Relaxed surfaces of NaO2H4Cl (P21/c)

Miller indices refer to the conventional cell with roughly a = 6.3 Å, b = 10.1 Å, c = 6.5 Å, beta = 114.4°. A slab's termination, or an adsorbate's site, needn't be the most stable one. Unless it was free, the lattice is the bulk crystal's, which may come from another functional.

A (100) slab (8 Cl, 32 H, 8 Na and 16 O atoms), relaxed in r2SCAN+rVV10:
64
Lattice="6.4225 0 0 0 10.0213 0 0 0 24.8873" pbc="T T F"
H 5.909 5.532 7.4
H 2.697 9.5 7.4
H 4.658 2.076 7.48
H 1.447 2.935 7.48
Cl 2.504 6.15 8.032
Cl 5.715 8.882 8.032
H 4.54 5.495 8.113
H 1.329 9.537 8.113
O 5.474 5.198 8.193
O 2.263 9.834 8.193
H 5.208 0.871 8.28
H 1.996 4.139 8.28
O 4.885 1.8 8.373
O 1.673 3.21 8.373
Na 0.292 6.796 9.576
Na 3.503 8.236 9.576
Na 2.843 1.619 9.662
Na 6.055 3.392 9.662
O 4.05 0.076 10.93
O 0.839 4.935 10.93
O 4.72 6.786 10.929
O 1.509 8.246 10.929
H 4.974 0.379 11.006
H 1.763 4.632 11.006
H 4.384 5.869 10.953
H 1.172 9.163 10.953
Cl 0.574 1.239 11.192
Cl 3.785 3.771 11.192
H 0.582 5.24 11.819
H 5.031 6.941 11.836
H 1.82 8.091 11.836
H 3.793 9.792 11.819
H 6.373 0.229 13.069
H 1.924 1.93 13.051
H 5.135 3.081 13.051
H 3.162 4.781 13.069
Cl 6.381 6.25 13.695
Cl 3.17 8.782 13.695
H 2.572 0.859 13.935
H 5.783 4.152 13.935
H 1.981 5.39 13.882
H 5.193 9.642 13.882
O 2.235 1.775 13.958
O 5.447 3.235 13.958
O 2.905 5.087 13.957
O 6.116 9.945 13.957
Na 4.112 6.63 15.225
Na 0.901 8.402 15.225
Na 0.241 1.785 15.312
Na 3.452 3.226 15.312
O 2.071 6.811 16.514
O 5.282 8.221 16.514
H 1.747 5.882 16.608
H 4.959 9.15 16.608
O 1.481 0.188 16.695
O 4.692 4.823 16.695
H 2.415 0.484 16.774
H 5.626 4.526 16.774
Cl 4.452 1.139 16.855
Cl 1.24 3.872 16.855
H 2.297 7.087 17.407
H 5.508 7.945 17.407
H 1.047 0.521 17.488
H 4.258 4.49 17.488

A (031) slab (16 Cl, 64 H, 16 Na and 32 O atoms), relaxed in r2SCAN+rVV10:
128
Lattice="6.2809 0 0 -1.936 20.1035 0 0 0 26.1594" pbc="T T F"
H 1.807 1.134 7.296
O 0.758 3.645 7.697
H 0.415 4.555 7.712
Cl 4.652 10.768 7.815
H 3.594 12.944 7.751
O 2.747 13.385 7.931
H 1.665 3.715 8.035
O 1.273 17.773 8.123
O 1.707 0.829 8.204
Cl -0.108 6.645 8.372
H 1.941 18.421 8.397
Na 3.984 8.22 8.631
H 0.624 13.147 8.557
H 1.513 16.989 8.646
H 2.342 1.397 8.692
H 1.07 8.491 8.701
H 2.885 13.997 8.67
Na 2.209 11.237 8.822
H -1.005 15.774 8.76
Na 5.969 2.055 8.935
H -0.418 12.05 8.919
Na -0.709 18.715 8.869
O 1.738 9.049 9.145
Cl 3.527 3.157 9.249
H 1.906 6.32 9.197
H 3.125 5.375 9.336
O 0.29 12.626 9.298
O -1.352 16.477 9.317
O 2.833 6.289 9.504
H 4.023 16.193 9.561
Cl 3.206 19.67 9.853
H 1.57 8.866 10.089
H 5.591 5.981 10.326
Cl 2.108 15.52 10.298
H 1.254 18.988 10.734
O 4.355 8.775 10.879
O 0.335 18.742 10.939
H 4.089 9.706 10.997
O 0.422 2.594 11.058
H 1.125 3.248 11.194
H 5.273 8.712 11.199
O 5.359 5.768 11.256
Cl 3.349 11.766 11.286
Na 1.02 13.211 11.463
H 4.572 13.85 11.507
Na -0.26 16.529 11.481
H 3.749 18.295 11.546
H 4.41 0.808 11.566
H 0.645 1.884 11.69
Na 4.618 3.602 11.747
H 0.05 19.326 11.669
H -0.235 6.226 11.765
Na 3.298 6.894 11.77
O -1.025 14.364 11.966
H 3.27 16.912 11.988
Cl 0.942 8.34 12.127
H -0.937 11.402 12.19
O 3.949 17.579 12.176
O 4.141 1.36 12.32
H 0.278 10.433 12.295
H 3.22 1.113 12.524
O -0.01 11.345 12.484
Cl 2.286 4.573 12.895
H -1.197 14.164 12.908
Cl 1.256 0.463 13.265
H 2.803 10.975 13.251
H 0.322 3.923 13.635
O 1.616 13.794 13.675
O 5.682 3.676 13.839
H 1.328 14.706 13.865
O 3.938 7.561 13.983
H 2.543 13.737 13.97
Cl 0.664 16.8 14.032
H 4.617 8.228 14.171
O 2.631 10.775 14.193
Na 5.205 1.434 14.413
Na -1.692 18.246 14.389
H 1.841 18.913 14.395
H 2.897 3.152 14.47
H 1.556 5.814 14.49
H 5.413 4.228 14.593
H 4.137 6.845 14.613
Na 1.866 8.611 14.679
H 3.315 11.29 14.652
Na 0.586 11.929 14.696
Cl 4.538 13.374 14.874
O 2.528 19.372 14.903
H 2.416 1.788 14.966
H 2.614 16.427 14.961
O 3.12 2.442 15.102
O 1.271 6.397 15.22
H 3.798 15.434 15.162
O 3.532 16.364 15.28
H 0.352 6.151 15.426
H 2.295 19.158 15.834
Cl -0.502 9.619 15.862
H 0.036 16.273 16.07
Cl 4.681 5.469 16.306
H 3.864 8.946 16.599
O -1.227 18.85 16.656
O 2.958 8.662 16.842
H -1.519 19.765 16.824
Cl 0.015 1.879 16.911
O 1.316 12.513 16.861
O -0.132 16.091 17.014
H -0.3 18.819 16.962
Na 3.854 2.981 17.225
H 2.024 13.089 17.24
Na 2.315 6.424 17.29
Na -0.603 13.903 17.338
H 2.611 9.366 17.4
H 1.2 3.639 17.467
H 0.093 8.15 17.513
H 5.002 11.143 17.49
H 0.536 16.649 17.459
Na 3.903 16.919 17.529
H 0.982 11.993 17.602
H -0.335 6.719 17.762
Cl 1.714 18.495 17.788
O 1.835 4.207 17.955
O 0.333 7.366 18.036
H 1.877 1.321 18.124
O 5.14 11.755 18.229
Cl 3.234 14.371 18.344
H 3.127 0.481 18.448
H 4.293 12.195 18.409
O 2.784 1.391 18.462
H 1.735 3.902 18.864

A (102) slab (20 Cl, 80 H, 20 Na and 40 O atoms), relaxed in r2SCAN+rVV10:
160
Lattice="10.0213 0 0 0 16.3664 0 0 0 25.0717" pbc="T T F"
O 8.751 3.856 7.156
H 7.881 4.301 7.223
H 9.428 4.545 7.226
O 6.281 12.04 7.156
H 7.151 12.484 7.223
H 5.604 12.728 7.226
O 6.163 4.718 7.523
Cl 1.559 5.539 7.55
O 8.869 12.901 7.523
Cl 3.452 13.722 7.55
H 2.661 7.875 7.686
H 2.349 16.058 7.686
H 6.083 5.649 7.79
H 8.949 13.832 7.79
H 5.461 0.132 7.895
H 9.571 8.315 7.895
Na 2.002 2.911 7.96
Na 3.008 11.094 7.96
H 5.542 4.242 8.092
H 9.49 12.425 8.092
O 1.974 0.444 8.172
O 3.036 8.627 8.172
H 0.228 6.998 8.302
H 4.782 15.181 8.302
H 1.059 0.15 8.371
H 3.951 8.333 8.371
Na 8.517 2.156 8.596
Na 6.515 10.34 8.596
Cl 6.017 7.719 8.7
O 9.849 7.818 8.67
Cl 9.015 15.902 8.7
O 5.183 16.002 8.67
O 0.451 2.766 9.639
Cl 4.088 3.014 9.593
O 4.559 10.949 9.639
Cl 0.923 11.197 9.593
H 1.92 5.824 9.72
H 3.09 14.008 9.72
H 6.021 2.298 9.983
H 9.011 10.481 9.983
Na 3.408 0.362 10.137
H 0.085 3.574 10.052
Na 1.603 8.545 10.137
H 4.925 11.757 10.052
O 6.915 1.951 10.182
H 5.334 6.326 10.243
O 8.117 10.134 10.182
H 9.697 14.51 10.243
H 0.701 2.17 10.372
Na 8.231 7.737 10.427
H 4.309 10.353 10.372
Na 6.801 15.921 10.427
H 4.825 4.883 10.483
H 0.186 13.066 10.483
O 1.787 6.185 10.619
O 3.223 14.368 10.619
H 0.884 5.889 10.847
H 4.126 14.072 10.847
Cl 8.847 5.1 10.946
O 5.099 5.694 10.949
Cl 6.185 13.283 10.946
O 9.933 13.877 10.949
H 7.086 2.299 11.074
H 7.946 10.482 11.074
O 5.005 0.23 11.831
O 0.006 8.413 11.831
Cl 1.288 0.762 11.873
H 3.107 3.426 11.926
Cl 3.723 8.945 11.873
H 1.904 11.609 11.926
H 9.195 0.027 12.068
H 5.837 8.21 12.068
H 5.328 1.035 12.273
O 6.743 7.916 12.281
H 9.704 9.218 12.273
O 8.289 16.099 12.281
Na 3.314 6.227 12.398
Na 1.696 14.41 12.398
H 9.668 3.905 12.528
H 0.353 7.839 12.543
H 5.363 12.088 12.528
H 4.658 16.022 12.543
Na 6.707 5.517 12.674
Na 8.325 13.7 12.674
H 0.317 2.526 12.798
O 3.278 3.828 12.79
H 4.694 10.709 12.798
O 1.732 12.011 12.79
H 4.184 3.534 13.003
H 0.827 11.717 13.003
H 8.118 0.135 13.146
H 6.914 8.318 13.146
Cl 6.299 2.799 13.199
O 10.015 3.331 13.241
Cl 8.733 10.982 13.199
O 5.017 11.514 13.241
H 2.076 1.261 13.998
H 2.935 9.445 13.998
O 4.922 6.05 14.123
Cl 1.174 6.644 14.126
O 0.088 14.233 14.123
Cl 3.836 14.827 14.126
H 9.137 5.855 14.224
H 5.895 14.038 14.224
O 8.234 5.559 14.453
O 6.798 13.742 14.453
Na 1.79 4.006 14.644
H 5.197 6.861 14.588
Na 3.221 12.19 14.644
H 9.835 15.044 14.588
H 5.712 1.391 14.7
H 9.32 9.574 14.7
H 4.687 5.417 14.828
H 0.324 13.601 14.828
O 1.904 1.609 14.89
Na 8.419 3.199 14.934
O 3.106 9.793 14.89
Na 6.613 11.382 14.934
H 9.936 8.17 15.02
H 5.096 16.353 15.02
H 1.01 1.263 15.089
H 4.001 9.446 15.089
O 5.462 0.794 15.433
H 8.101 5.919 15.352
O 9.57 8.978 15.433
H 6.931 14.103 15.352
Cl 9.098 0.546 15.479
Cl 5.934 8.73 15.479
O 0.172 3.925 16.402
Cl 4.005 4.025 16.372
O 4.839 12.109 16.402
Cl 1.006 12.208 16.372
Na 3.507 1.404 16.475
Na 1.504 9.587 16.475
H 6.07 3.411 16.7
H 8.962 11.594 16.7
H 9.793 4.746 16.769
H 5.239 12.929 16.769
O 6.985 3.117 16.9
O 8.047 11.3 16.9
H 4.479 7.502 16.98
H 0.532 15.685 16.98
Na 7.013 0.649 17.112
Na 8.019 8.833 17.112
H 0.451 3.429 17.177
H 4.56 11.612 17.177
H 3.938 6.095 17.281
H 1.072 14.278 17.281
H 7.36 3.869 17.386
H 7.672 12.052 17.386
Cl 8.462 6.205 17.522
O 3.858 7.026 17.549
Cl 6.57 14.388 17.522
O 1.152 15.209 17.549
H 0.593 7.199 17.846
H 2.141 7.443 17.848
H 4.418 15.382 17.846
H 2.87 15.626 17.848
O 1.27 7.887 17.915
O 3.74 16.071 17.915

A (101) slab (16 Cl, 64 H, 16 Na and 32 O atoms), relaxed in r2SCAN+rVV10:
128
Lattice="10.0213 0 0 0 10.7287 0 0 0 31.0734" pbc="T T F"
H 9.01 3.288 7.99
H 2.044 0.409 8.56
H 9.202 1.967 8.8
O 9.46 2.913 8.752
H 6.019 10.657 9.005
O 1.791 0.816 9.395
H 0.87 0.495 9.537
O 8.135 5.6 9.541
H 9.046 5.929 9.47
Cl 8.818 10.71 9.523
O 5.336 10.37 9.623
Na 1.645 3.29 9.672
Cl 1.369 6.004 9.686
H 5.512 9.421 9.755
H 7.615 6.335 9.905
H 2.734 7.887 10.417
H 0.235 7.543 10.708
H 9.623 8.961 10.728
Na 8.364 3.668 10.765
O 3.164 8.511 11.026
Na 3.421 0.229 11.052
Cl 6.241 7.759 11.172
H 4.063 8.15 11.153
Cl 3.832 2.97 11.257
O 9.913 8.233 11.309
H 5.863 2.473 11.445
Na 6.926 10.59 11.504
O 0.39 2.838 11.553
O 6.791 2.242 11.67
H 1.801 5.857 11.837
H 0.703 2.005 11.963
H 0.434 3.501 12.256
H 4.796 4.644 12.368
H 5.435 6.055 12.393
H 6.801 2.332 12.643
O 1.744 5.998 12.804
O 4.974 10.651 12.811
Na 1.681 8.393 12.896
O 5.128 5.334 12.973
H 0.832 5.724 13.023
Na 8.322 7.713 13.009
Cl 1.376 0.347 13.056
H 9.292 10.412 13.094
Cl 8.83 4.986 13.16
O 8.364 10.136 13.227
H 5.141 0.656 13.428
H 4.667 9.911 13.368
H 3.094 2.98 13.537
H 8.207 10.308 14.171
H 0.13 1.83 14.257
H 9.503 3.251 14.292
O 3.178 3.221 14.476
Na 3.307 5.631 14.47
O 0.08 7.986 14.548
H 4.07 2.898 14.704
H 5.896 7.704 14.657
Cl 3.808 8.365 14.655
Cl 6.184 2.209 14.765
Na 6.656 4.964 14.787
O 6.809 7.381 14.785
O 9.843 2.531 14.856
H 0.378 7.248 15.113
H 9.783 8.674 15.16
H 1.985 0.245 15.359
H 6.995 7.591 15.714
H 4.772 9.891 15.914
H 5.388 0.589 15.961
O 4.833 5.306 16.217
O 1.798 0.456 16.289
Na 1.645 2.872 16.286
Cl 1.174 5.627 16.309
H 0.886 0.132 16.417
H 9.081 4.939 16.37
Cl 8.819 10.2 16.418
O 5.091 10.58 16.525
Na 8.318 2.206 16.604
O 8.188 4.616 16.598
H 4.492 4.585 16.782
H 5.141 6.007 16.816
H 3.196 8.257 16.903
H 8.104 4.857 17.537
H 0.131 7.18 17.646
H 9.677 8.654 17.705
O 3.353 8.43 17.846
Cl 3.819 2.85 17.914
Cl 6.387 7.49 18.018
H 4.281 8.154 17.98
Na 3.312 0.124 18.065
H 5.843 2.113 18.051
O 0.117 2.503 18.101
Na 6.692 10.173 18.177
O 6.755 1.839 18.27
O 9.985 7.914 18.262
H 1.79 5.505 18.431
H 0.424 1.782 18.68
H 9.807 3.193 18.706
H 5.445 4.336 18.817
H 5.714 5.831 19.11
H 6.812 1.98 19.236
O 1.78 5.595 19.403
O 5.401 4.999 19.52
H 0.852 5.364 19.628
Na 1.916 7.976 19.569
Cl 8.843 4.867 19.816
O 4.902 10.332 19.764
Cl 1.231 0.078 19.902
H 9.074 10.415 19.921
Na 8.432 7.607 20.021
O 8.174 10.054 20.047
Na 3.353 4.169 20.309
H 4.613 9.605 20.345
H 5.246 0.294 20.365
H 7.744 10.679 20.657
H 2.605 1.502 21.168
H 0.502 9.145 21.318
Cl 6.38 1.833 21.388
Na 6.655 4.547 21.402
O 0.326 8.195 21.45
O 3.125 2.237 21.532
H 5.881 7.342 21.536
H 4.036 1.908 21.603
Cl 3.807 7.856 21.551
O 6.801 7.021 21.678
H 1.009 7.909 22.068
O 4.449 4.924 22.321
H 4.191 5.87 22.274
H 7.055 7.427 22.513
H 4 4.548 23.083

A (120) slab (12 Cl, 48 H, 12 Na and 24 O atoms), relaxed in r2SCAN+rVV10:
96
Lattice="6.4225 0 0 -1.0654 15.1501 0 0 0 25.9687" pbc="T T F"
H 1.397 14.332 7.181
H 2.94 14.403 7.325
Cl 5.108 13.537 7.462
O 2.119 14.904 7.465
H 4.492 9.886 7.709
H 4.166 11.406 7.653
H 2.5 6.589 8.107
O 2.067 7.451 8.095
O 3.911 10.565 8.073
H 1.144 7.255 8.32
H 0.151 12.205 8.45
H 0.214 0.187 8.668
Na 1.872 9.631 8.878
Cl 2.227 4.151 9.009
Na 2.782 1.321 9.063
O 0.619 11.639 9.095
O 0.49 0.847 9.336
Cl 5.822 8.184 9.49
H 4.558 13.302 9.57
Na -0.172 3.13 9.674
H 4.111 4.909 9.715
H 5.217 6.008 9.677
H 0.987 12.287 9.728
O 5.03 5.105 9.991
H 0.691 0.299 10.114
Na 5.049 10.726 10.209
O 4.362 13.005 10.48
O 4.346 2.03 10.561
H 3.44 13.287 10.636
H 1.591 5.594 10.676
H 0.899 6.955 10.901
Cl 1.413 14.101 11.034
H 4.712 1.344 11.148
H 3.934 2.656 11.188
O 1.24 6.178 11.376
Cl 2.749 9.959 11.395
H 4.334 7.661 11.703
O 0.434 3.219 11.906
H 0.806 10.718 11.935
O -0.113 10.993 12.114
H 1.345 3.376 12.217
Na 5.657 5.205 12.318
H 0.121 2.422 12.371
O 4.427 7.184 12.541
Na -0.779 13.157 12.508
H 3.313 11.539 12.799
H -0.403 10.484 12.897
Cl 5.744 0.496 12.989
Cl 3.357 3.765 12.979
H 2.016 8.926 13.072
H 4.723 7.872 13.169
O 3.609 12.227 13.427
Na 2.392 6.253 13.461
H 2.558 1.839 13.598
Na 2.379 14.206 13.651
H 1.333 0.885 13.752
O 1.726 8.418 13.855
H 0.807 8.693 14.033
O 2.244 1.042 14.062
H 3.702 11.75 14.265
Cl 5.287 9.452 14.574
O 0.373 13.233 14.593
H 5.167 1.605 14.781
H 4.389 2.917 14.821
Cl 0.2 5.31 14.935
H 0.714 12.456 15.067
H 4.596 6.123 15.333
H 0.022 13.817 15.293
O 4.755 2.231 15.408
O 3.674 6.406 15.489
Na 2.986 8.685 15.76
H 1.988 3.961 15.854
O 3.006 14.306 15.978
H 0.626 7.123 16.241
Na 2.85 1.131 16.295
H 2.818 13.402 16.291
H 3.924 14.502 16.254
H 3.477 6.109 16.399
Cl 2.214 11.227 16.479
O 2.189 3.413 16.633
Na -0.104 2.94 16.906
O 0.994 7.772 16.874
Cl 0.452 0.11 16.96
Na -0.259 9.78 17.091
H 2.465 4.073 17.301
H 1.462 7.206 17.518
H 0.469 12.156 17.649
O 4.124 8.846 17.895
O -0.454 11.959 17.874
H -0.887 12.822 17.862
H 3.869 8.004 18.316
H 3.543 9.525 18.26
O 5.916 4.507 18.504
Cl 2.928 5.874 18.506
H 5.096 5.007 18.644
H 0.216 5.079 18.788

A (111) slab (16 Cl, 64 H, 16 Na and 32 O atoms), relaxed in r2SCAN+rVV10 with the first 54 atoms held:
128
Lattice="10.7287 0 0 5.2805 10.5827 0 0 0 28.8618" pbc="T T F"
H 4.623 5.34 11.728
H 8.771 0.246 11.79
O 2.067 3.1 12.1
Na 10.378 3.17 12.185
H 5 1.658 12.421
Cl 7.647 3.58 12.448
O 5.938 8.293 12.391
Na 8.355 8.399 12.366
Cl 11.086 8.885 12.407
H 2.387 3.92 12.524
H 5.618 9.201 12.554
H 5.111 0.288 13.087
H 8.342 5.569 13.117
Cl 10.371 0.604 13.234
O 4.791 1.197 13.25
Cl 3.082 5.909 13.193
H 5.728 7.832 13.22
Na 2.374 1.09 13.275
Na 11.079 6.32 13.456
O 8.662 6.389 13.541
H 6.105 4.15 13.913
H 12.686 9.244 13.851
H 14.11 9.843 14.05
H 4.682 4.747 14.12
O 10.782 4.139 14.29
H 7.724 2.146 14.382
O 8.058 9.623 14.355
H 8.453 6.251 14.479
O 13.4 9.357 14.507
O 5.395 4.258 14.572
H 11.495 3.65 14.741
H 7.348 9.136 14.812
H 10.072 4.247 14.949
H 8.771 9.736 15.011
O 7.515 2.007 15.321
Na 5.098 2.077 15.405
H 10.448 0.565 15.642
O 11.386 7.2 15.612
Na 13.803 7.306 15.587
Cl 5.806 7.792 15.628
Cl 2.366 2.487 15.669
H 7.835 2.827 15.745
H 11.066 8.109 15.775
H 3.062 4.476 16.338
H 5.111 9.778 16.308
Cl 8.53 4.817 16.414
H 11.177 6.739 16.441
O 10.239 0.104 16.47
Cl 10.371 10.094 16.454
Na 13.102 10.58 16.495
Na 5.799 5.227 16.677
O 3.381 5.296 16.762
H 11.553 3.057 17.134
H 7.406 8.151 17.071
H 7.959 0.173 7.436
H 5.275 7.212 7.605
H 7.723 4.195 7.975
O 5.56 6.46 8.134
H 6.497 6.64 8.336
O 8.088 0.199 8.388
H 14.313 10.537 8.535
O 7.322 4.116 8.846
O 10.304 9.204 8.761
H 9.585 8.612 9.032
H 10.009 10.101 8.984
Na 4.831 4.213 9.067
Cl 12.846 4.465 9.21
Cl 5.483 9.965 9.182
H 7.658 4.911 9.32
H 10.828 2.944 9.491
H 10.538 1.452 9.753
Na 12.319 9.17 9.842
O 10.207 2.354 9.946
H 13.408 6.453 9.871
Cl 8.196 6.911 9.889
Cl 5.019 1.647 9.998
Na 7.747 2.09 9.962
O 13.662 7.293 10.311
Na 5.358 7.521 10.332
H 11.341 5.237 10.619
H 7.212 10.376 10.57
H 3.345 0.401 10.778
H 9.923 5.827 10.832
O 5.33 5.273 11.061
H 2.262 3.252 11.157
O 7.929 10.466 11.225
O 7.955 0.208 11.264
O 10.648 5.368 11.295
H 13.538 7.082 11.254
H 6.071 4.816 11.503
H 7.251 0.01 11.9
H 8.926 8.387 16.962
H 10.106 3.581 17.359
H 2.639 1.315 17.607
O 5.529 3.029 17.566
O 8.222 8.188 17.598
O 13.529 8.513 17.636
H 3.187 5.145 17.705
O 10.847 3.124 17.801
H 6.254 2.57 18.03
H 12.831 7.996 18.083
H 4.836 3.16 18.243
H 14.245 8.604 18.292
Na 10.818 0.875 18.53
O 2.515 1.104 18.551
O 5.97 6.042 18.915
Na 8.43 6.307 18.899
Cl 11.157 6.749 18.863
Cl 7.981 1.486 18.973
H 2.769 1.944 18.991
Na 9.139 9.809 19.02
H 5.639 6.945 19.109
H 5.349 5.452 19.371
H 8.519 3.486 19.541
Cl 3.331 3.932 19.651
Cl 5.246 9.014 19.68
Na 11.346 4.184 19.794
H 11.872 10.368 19.829
H 11.448 8.879 19.878
O 8.855 4.281 20.016
O 11.153 9.776 20.101
H 7.144 8.442 20.327
H 9.68 1.757 20.526
O 8.089 8.198 20.474
O 10.616 1.937 20.727
H 8.454 4.202 20.887
H 10.902 1.185 21.257
H 8.217 8.224 21.425

A (001) slab (8 Cl, 32 H, 8 Na and 16 O atoms), relaxed in r2SCAN+rVV10:
64
Lattice="6.2809 0 0 0 10.0213 0 0 0 28.0134" pbc="T T F"
H 1.061 0.145 7.376
Cl 4.139 8.849 8.103
H 6.054 9.718 8.12
O 0.699 0.005 8.256
H 3.57 0.936 8.47
O 3.286 1.801 8.825
Na 1.887 8.311 9.453
H 3.912 1.944 9.55
Na 1.276 1.564 9.946
H 5.304 8.194 9.851
H 5.774 4.951 10.199
O 5.98 8.23 10.56
Cl 2.559 6.166 10.949
H 5.842 9.125 10.922
H 4.501 5.278 10.999
O 5.424 4.959 11.095
O 2.322 9.878 11.116
H 3.248 0.146 11.209
H 2.062 4.119 11.28
Cl 5.209 1.178 11.362
O 1.824 3.202 11.535
H 2.032 9.566 11.994
H 2.465 3.002 12.236
Na 0.22 6.753 12.288
Na 6.04 3.352 12.771
H 3.748 6.976 12.87
H 4.427 0.41 13.254
O 4.435 6.849 13.546
O 0.786 5.134 13.878
H 4.269 5.938 13.854
Cl 1.233 8.814 13.861
H 1.711 4.845 13.981
H 3.201 9.855 14.033
O 4.125 0.123 14.135
H 0.642 0.927 14.16
Cl 3.679 3.804 14.152
O 0.476 1.839 14.467
H 0.485 5.421 14.76
H 1.163 1.965 15.144
Na 5.152 8.363 15.243
Na 4.691 1.743 15.725
H 2.447 8.012 15.777
H 2.88 4.555 16.02
O 3.088 8.213 16.479
Cl 5.984 6.189 16.652
H 2.849 9.129 16.733
H 1.664 5.157 16.804
O 2.589 4.867 16.897
O 5.768 9.97 16.918
H 0.41 0.268 17.015
Cl 2.352 1.156 17.064
H 5.35 4.114 17.091
O 5.212 3.219 17.454
H 5.418 9.962 17.814
Na 3.636 6.575 18.067
H 5.889 3.184 18.163
H 0.999 6.954 18.463
Na 3.025 3.3 18.561
O 1.625 6.812 19.189
H 1.341 5.947 19.543
O 4.212 5.016 19.757
Cl 0.773 3.838 19.91
H 5.139 4.707 19.894
H 3.851 5.156 20.638

A (010) slab (8 Cl, 32 H, 8 Na and 16 O atoms), relaxed in r2SCAN+rVV10:
64
Lattice="6.2809 0 0 -2.739 5.8092 0 0 0 35.2873" pbc="T T F"
H 2.269 4.419 7.038
O 2.943 4.427 7.721
H 3.037 3.494 8.012
H -1.124 4.645 8.449
Cl 3.576 1.615 8.864
Na 5.833 0.234 9.404
O -1.056 4.921 9.37
H -0.377 5.625 9.372
H 1.107 2.535 10.613
O 0.384 1.915 10.8
Na 4.611 3.178 10.918
Cl 2.259 4.519 11.467
H 0.576 1.621 11.713
H 4.33 0.655 12.238
H 0.297 4.362 12.419
O 4.057 1.541 12.538
O -0.624 4.257 12.722
H 3.133 1.446 12.834
H -0.907 5.14 13.026
H 2.853 4.16 13.55
Cl 1.174 1.251 13.819
Na -1.167 2.629 14.33
O 3.052 3.877 14.463
H 2.367 3.214 14.644
H 3.776 0.303 15.699
O 4.449 0.983 15.866
Na -2.501 5.542 15.947
Cl -0.139 4.154 16.412
H 4.256 1.273 16.778
H 0.532 2.239 17.219
H 1.81 4.333 17.431
O 0.819 1.361 17.535
O 2.723 4.448 17.753
H 1.732 1.476 17.856
H 3.01 3.571 18.068
H -0.714 4.536 18.509
Cl 3.681 1.656 18.876
Na 6.043 0.267 19.34
O -0.907 4.826 19.422
H -0.234 5.506 19.588
H 1.175 2.595 20.644
O 0.49 1.932 20.824
Na 4.709 3.18 20.957
Cl 2.368 4.558 21.468
H 0.689 1.649 21.738
H 4.449 0.669 22.261
H 0.409 4.364 22.453
O 4.166 1.552 22.565
O -0.515 4.268 22.749
H 3.245 1.447 22.868
H -0.788 5.154 23.05
H 2.966 4.188 23.574
Cl 1.283 1.291 23.82
Na -1.069 2.632 24.37
O 3.158 3.895 24.487
H 2.435 3.274 24.674
H 3.919 0.184 25.916
O 4.598 0.889 25.917
Na -2.291 5.575 25.883
Cl -0.034 4.195 26.423
H 4.665 1.164 26.838
H 0.505 2.315 27.275
O 0.599 1.382 27.566
H 1.273 1.391 28.249

A (10-1) slab (8 Cl, 32 H, 8 Na and 16 O atoms), relaxed in r2SCAN+rVV10:
64
Lattice="6.8038 0 0 0 10.0213 0 0 0 25.5733" pbc="T T F"
O 2.774 9.694 7.469
H 0.118 3.901 7.558
H 3.689 9.637 7.782
Na 1.777 1.669 7.928
H 5.711 3.034 7.901
Cl 3.562 3.624 7.911
O 6.685 3.079 8.001
H 2.339 9.038 8.041
H 2.216 4.616 9.321
H 4.65 4.806 9.346
Cl 5.092 8.861 9.67
Na 0.081 6.844 9.833
O 1.88 8.28 9.752
H 2.831 8.162 9.925
O 1.578 5 9.955
O 5.244 5.172 10.032
H 1.703 9.185 10.071
H 5.111 0.906 10.391
H 4.084 2.036 10.479
Na 6.709 3.39 10.491
Cl 1.7 1.325 10.598
O 4.99 1.813 10.742
H 2.123 5.318 10.7
H 4.653 5.484 10.744
H 2.887 0.277 12.092
H 0.413 0.43 12.093
O 0.084 6.806 12.206
Cl 3.332 6.193 12.342
H 1.003 7.002 12.449
Na 5.109 8.344 12.398
H 6.749 5.902 12.553
O 6.617 0.081 12.777
O 3.457 9.94 12.796
H 3.324 4.119 13.021
H 2.267 3.019 13.124
Na 4.964 1.678 13.175
Cl 6.742 3.828 13.231
O 3.185 3.216 13.368
H 2.857 9.591 13.481
H 0.383 9.745 13.481
H 5.42 4.538 14.829
O 5.084 8.208 14.831
H 1.147 4.703 14.874
Cl 1.569 8.697 14.975
Na 3.365 6.631 15.082
H 5.989 7.985 15.095
H 4.962 9.115 15.183
H 1.567 0.836 15.502
O 4.829 4.85 15.541
H 0.439 1.86 15.648
O 1.692 5.022 15.618
Na 3.189 3.178 15.74
O 1.39 1.741 15.822
Cl 4.982 1.16 15.903
H 5.423 5.215 16.227
H 1.054 5.406 16.252
H 0.931 0.984 17.532
O 3.388 6.942 17.573
Na 1.492 8.352 17.646
Cl 6.512 6.397 17.663
H 4.362 6.987 17.672
H 6.385 0.385 17.791
H 3.152 6.12 18.016
O 0.496 0.327 18.104
